Relaxed structures: Fm-3m LaTe(100) on Fm-3m Al(100)

5 cells of LaTe(100) on 13 of Al(100), with [031] along [015]; the film is strained by −0.8% and −0.8% in the plane and +0.5% along its normal. The learned potential PET-MAD placed the film on the substrate, for up to three pairs of terminations. DFT then relaxed up to 6 Å on each side of the interface, with the rest of the substrate held and the rest of the film rigid, and the same atoms of each slab alone.

The interface (78 Al, 20 La and 20 Te atoms), relaxed in r2SCAN+rVV10:
118
Lattice="-8.4381 -5.6254 0 5.6254 -8.4381 0 0 0 38.4" pbc="T T F"
Al -1.409 -12.661 7.585
Al -4.221 -9.848 7.585
Al -1.409 -9.848 7.585
Al 1.404 -9.848 7.585
Al -7.034 -7.035 7.585
Al -4.221 -7.035 7.585
Al -1.409 -7.035 7.585
Al 1.404 -7.035 7.585
Al 4.217 -7.035 7.585
Al -4.221 -4.223 7.585
Al -1.409 -4.223 7.585
Al 1.404 -4.223 7.585
Al -1.409 -1.41 7.585
Al -2.815 -11.252 9.615
Al -0.003 -11.252 9.615
Al -5.628 -8.44 9.615
Al -2.815 -8.44 9.615
Al -0.003 -8.44 9.615
Al 2.81 -8.44 9.615
Al -5.628 -5.627 9.615
Al -2.815 -5.627 9.615
Al -0.002 -5.627 9.615
Al 2.81 -5.627 9.615
Al -2.815 -2.814 9.615
Al -0.002 -2.814 9.615
Al -0.003 -0.002 9.615
Al -1.407 -12.657 11.629
Al -4.219 -9.845 11.629
Al -1.407 -9.845 11.629
Al 1.406 -9.845 11.629
Al -7.032 -7.032 11.629
Al -4.219 -7.032 11.629
Al -1.407 -7.032 11.629
Al 1.406 -7.032 11.629
Al 4.219 -7.032 11.629
Al -4.219 -4.219 11.629
Al -1.407 -4.219 11.629
Al 1.406 -4.219 11.629
Al -1.407 -1.407 11.629
Al -2.824 -11.242 13.604
Al -0.015 -11.233 13.592
Al -5.614 -8.446 13.604
Al -2.821 -8.449 13.604
Al -0.008 -8.422 13.594
Al 2.831 -8.423 13.592
Al -8.422 -5.618 13.594
Al -5.641 -5.633 13.595
Al -2.83 -5.641 13.592
Al 0.008 -5.641 13.595
Al 2.821 -5.614 13.604
Al -2.813 -2.813 13.589
Al 0.015 -2.831 13.592
Al 1.388 -9.825 15.54
Al -4.237 -4.237 15.542
Al -1.387 -4.238 15.542
Al -1.387 -1.387 15.54
Al -1.408 -12.616 15.604
Al -1.418 -9.834 15.605
Al -7.029 -7.072 15.604
Al -4.229 -7.043 15.607
Al -1.447 -7.033 15.604
Al 1.448 -7.029 15.604
Al 4.23 -7.019 15.605
Al 1.419 -4.229 15.606
Al -4.218 -9.844 15.699
Al -2.812 -2.811 17.377
Al 0.035 -8.389 17.51
Al -8.39 -5.658 17.509
Al -0.032 -5.673 17.511
Al -5.675 -5.592 17.512
Al -2.685 -11.166 17.685
Al 0.105 -11.119 17.685
Al -5.749 -8.521 17.686
Al 2.944 -8.541 17.685
Al -2.894 -8.311 17.686
Al 2.899 -5.75 17.684
Al -2.943 -5.519 17.686
Al -0.104 -2.943 17.686
La -3.517 -12.888 20.342
La -1.168 -9.149 20.341
La -4.906 -6.8 20.34
La 1.181 -4.913 20.341
La -2.804 -2.814 20.458
Te -0.282 -12.198 20.97
Te -4.212 -9.844 21.026
Te 1.872 -8.148 20.97
Te -1.857 -5.916 20.971
Te 0.298 -1.864 20.97
Te -3.372 -12.937 24.046
Te -1.117 -9.007 24.046
Te -5.048 -6.752 24.046
Te 1.135 -5.057 24.046
Te -2.803 -2.813 24.036
La -0.273 -12.1 24.141
La 1.973 -8.156 24.141
La -1.955 -5.908 24.142
La 0.292 -1.964 24.141
La -4.21 -9.845 24.172
Te -0.27 -12.093 27.305
Te -4.208 -9.843 27.305
Te 1.98 -8.156 27.305
Te -1.958 -5.905 27.305
Te 0.293 -1.968 27.305
La -3.366 -12.938 27.467
La -1.116 -9 27.467
La -5.053 -6.75 27.467
La 1.135 -5.062 27.467
La -2.803 -2.812 27.467
La -0.27 -12.092 30.389
La -4.208 -9.842 30.389
La 1.98 -8.154 30.389
La -1.958 -5.904 30.389
La 0.292 -1.966 30.389
Te -3.363 -12.936 30.816
Te -1.113 -8.998 30.816
Te -5.051 -6.748 30.816
Te 1.137 -5.06 30.816
Te -2.8 -2.81 30.816

The strained slab of Fm-3m LaTe(100) alone (20 La and 20 Te atoms), relaxed in r2SCAN+rVV10:
40
Lattice="-8.4381 -5.6254 0 5.6254 -8.4381 0 0 0 24" pbc="T T F"
Te -0.265 -12.094 6.896
Te -4.203 -9.844 6.896
Te 1.985 -8.157 6.896
Te -1.953 -5.907 6.896
Te 0.297 -1.969 6.896
La -3.359 -12.938 7.359
La -1.109 -9 7.359
La -5.047 -6.75 7.359
La 1.141 -5.063 7.359
La -2.796 -2.812 7.359
La -0.264 -12.094 10.225
La -4.202 -9.844 10.225
La 1.986 -8.156 10.225
La -1.952 -5.906 10.225
La 0.298 -1.968 10.225
Te -3.359 -12.937 10.49
Te -1.108 -9 10.49
Te -5.046 -6.749 10.49
Te 1.142 -5.062 10.49
Te -2.796 -2.812 10.49
Te -0.265 -12.091 13.544
Te -4.203 -9.841 13.544
Te 1.985 -8.153 13.544
Te -1.953 -5.903 13.544
Te 0.298 -1.966 13.544
La -3.361 -12.935 13.705
La -1.111 -8.998 13.705
La -5.048 -6.747 13.705
La 1.14 -5.06 13.705
La -2.798 -2.81 13.705
La -0.265 -12.09 16.628
La -4.203 -9.84 16.628
La 1.985 -8.152 16.628
La -1.953 -5.902 16.628
La 0.297 -1.964 16.628
Te -3.358 -12.934 17.054
Te -1.108 -8.996 17.054
Te -5.045 -6.746 17.054
Te 1.143 -5.058 17.054
Te -2.795 -2.808 17.054
